Crystal record: Sr2Ni3P4 (P-4m2)

Sr2Ni3P4 was modelled from Ca2Ni3P4 (P-4m2; itself a constructed crystal) by replacing Ca by Sr.

We optimised the atoms and lattice with plane-wave r2SCAN in our DFT code, keeping the symmetry. For comparison we relaxed it with PBEsol (our DFT code).

Computing times, on virtual CPUs of a shared AMD EPYC server
Method | k-points | One run
r2SCAN (our DFT code) | 9×9×4 | 97 s on 1 CPU
PBEsol (our DFT code) | 9×9×4 | 60 s on 1 CPU
LAK (VASP) | 9×9×4 | not given
OFR2 (VASP) | 9×9×4 | not given
HSE06 (our DFT code) | 9×9×4 | 1.8 min on 8 CPUs
PBEsol+DMFT (w2dynamics) | 10×10×4 | not given
One run is the wall time to compute the 9-atom cell from scratch, at fixed geometry with those k-points, plus any analysis of its bands, orbitals and charges, which differs between methods. DMFT's k-points and times are for primitive cells, which can have fewer atoms, and one run covers its bands and all the iterations of its loop.

The properties listed below are for a state with no moment on Ni. The formation energy's elemental references include orthorhombic P. The resistivity is only the part that phonons cause in a perfect, ordered crystal, by the Boltzmann equation with harmonic phonons and no thermal expansion. In tests, half of 74 compounds measured 1.1 to 2 times r2SCAN's value, or 1.2 to 2.1 times PBEsol's, in part from their defects. A quarter measured more, carbides often several times as much, and a few about a third less than was computed. The mean over directions is the inverse of the mean conductivity, and is near a polycrystal's value.

{"space_group": "P-4m2 (No. 115)", "abc_angstrom": [4.022, 4.022, 9.263], "angles": [90, 90, 90], "sites": [["P", "2g", 0.5, 0, 0.3785], ["P", "2g", 0.5, 0, 0.1233], ["Sr", "2g", 0, 0.5, 0.2637], ["Ni", "1a", 0, 0, 0], ["Ni", "1b", 0.5, 0.5, 0], ["Ni", "1c", 0.5, 0.5, 0.5]]}

Method | Formation energy (eV/atom) | Volume per atom (Å³) | Resistivity from phonons at 300 K (mean over directions), in μΩ cm | Bulk modulus (GPa)
r2SCAN | −0.813 | 16.65 | 31.8 | n/a
PBEsol | −0.817 | 16.18 | 27.7 | 109

It has no band gap in r2SCAN. It has none in HSE06 either. Dynamical mean-field theory (PBEsol+DMFT in w2dynamics; U = 8.5 eV and J = 0.93 eV on Ni d; a static U of 2 eV on P p) describes the paramagnet at 600 K. Such results depend on U and J, and some true Mott insulators stay metals. The paramagnet is a Fermi liquid. It has a mass enhancement of 1.3 and no large unscreened d moment.

At 0 K, r2SCAN finds no imaginary vibration in a supercell of 162 atoms.